Relaxed surfaces of Pt2In3 (P-3m1)

Miller indices refer to the conventional cell with roughly a = 4.5 Å, c = 5.5 Å. A slab's termination, or an adsorbate's site, needn't be the most stable one. Unless it was free, the lattice is the bulk crystal's, which may come from another functional.

A (01-11) slab (15 In and 10 Pt atoms), relaxed in r2SCAN:
25
Lattice="4.5679 0 0 -2.2839 6.8286 0 0 0 29.2882" pbc="T T F"
In 2.284 3.909 7.403
Pt 0 5.416 7.838
In 0 0.155 7.923
Pt 2.284 1.502 8.728
In 0 3.079 9.225
In 0 6.058 10.448
Pt 0 0.8 10.888
In 2.284 2.325 11.373
Pt 0 3.812 11.985
In 2.284 5.408 12.456
In 0 1.472 13.607
Pt 2.284 3.06 14.082
In 0 4.583 14.644
Pt 2.284 6.106 15.206
In 2.284 0.866 15.681
In 2.284 3.759 16.832
Pt 0 5.354 17.303
In 0 0.014 17.915
Pt 2.284 1.539 18.4
In 0 3.109 18.84
In 0 6.088 20.064
Pt 0 0.836 20.561
In 2.284 2.183 21.365
Pt 0 3.751 21.451
In 2.284 5.257 21.885

A (11-20) slab (18 In and 12 Pt atoms), relaxed in r2SCAN:
30
Lattice="5.566 0 0 0 7.9118 0 0 0 25.7597" pbc="T T F"
In 0 0 7.016
In 1.927 2.698 7.072
In 3.639 5.214 7.072
Pt 4.692 2.607 7.283
Pt 0.874 5.305 7.283
In 3.607 1.303 9.41
In 1.959 6.608 9.41
Pt 0.899 1.292 9.512
In 0 3.956 9.472
Pt 4.668 6.619 9.512
In 1.949 2.627 11.731
Pt 4.647 2.637 11.743
Pt 0.919 5.275 11.743
In 3.617 5.285 11.731
In 0 0 11.753
Pt 0.919 1.319 14.017
In 3.617 1.329 14.028
In 0 3.956 14.007
In 1.949 6.583 14.028
Pt 4.647 6.593 14.017
Pt 4.668 2.663 16.248
Pt 0.899 5.248 16.248
In 0 0 16.288
In 1.959 2.652 16.35
In 3.607 5.259 16.35
Pt 0.874 1.349 18.476
Pt 4.692 6.563 18.476
In 3.639 1.258 18.688
In 0 3.956 18.743
In 1.927 6.654 18.688

A (10-10) slab (24 In and 16 Pt atoms), relaxed in r2SCAN:
40
Lattice="7.2004 0 0 1.4048 7.0621 0 0 0 30.1636" pbc="T T F"
In 0.399 0.327 7.134
In 4.257 0.664 8.453
In 1.482 4.046 8.453
Pt 6.55 2.304 8.623
Pt 3.538 5.975 8.623
In 5.817 4.774 9.488
Pt 3.684 3.024 9.817
Pt 7.906 6.488 9.801
In 1.57 1.288 9.919
In 5.772 1.775 11.147
In 2.868 5.315 11.147
In 7.094 5.822 12.332
Pt 0.727 0.597 12.505
In 2.835 2.327 12.459
Pt 5.02 4.12 12.465
Pt 5.073 1.181 13.767
In 7.258 3.026 13.767
Pt 2.148 4.745 13.767
In 4.383 6.528 13.767
In 4.318 3.543 15.068
In 8.59 7.05 15.096
In 4.245 0.506 16.397
Pt 6.43 2.35 16.397
In 1.324 4.065 16.397
Pt 3.559 5.848 16.397
In 1.467 1.204 17.704
Pt 3.575 2.934 17.658
Pt 7.888 6.474 17.698
In 5.814 4.771 17.832
In 5.731 1.756 19.017
In 2.84 5.278 19.017
In 2.733 2.243 20.244
Pt 0.618 0.507 20.347
Pt 5.002 4.105 20.363
In 7.091 5.82 20.676
Pt 4.953 1.227 21.54
Pt 2.17 4.619 21.54
In 7.246 2.867 21.711
In 4.225 6.547 21.711
In 3.904 3.204 23.03

A (0001) slab (9 In and 6 Pt atoms), relaxed in r2SCAN:
15
Lattice="4.5679 0 0 -2.2839 3.9559 0 0 0 29.3543" pbc="T T F"
In 0 2.637 7.195
Pt 2.284 1.319 8.147
In 0 0 9.039
Pt 0 2.637 10.081
In 2.284 1.319 11.014
In 0 2.637 12.761
Pt 2.284 1.319 13.766
In 0 0 14.677
Pt 0 2.637 15.588
In 2.284 1.319 16.593
In 0 2.637 18.341
Pt 2.284 1.319 19.273
In 0 0 20.315
Pt 0 2.637 21.207
In 2.284 1.319 22.159
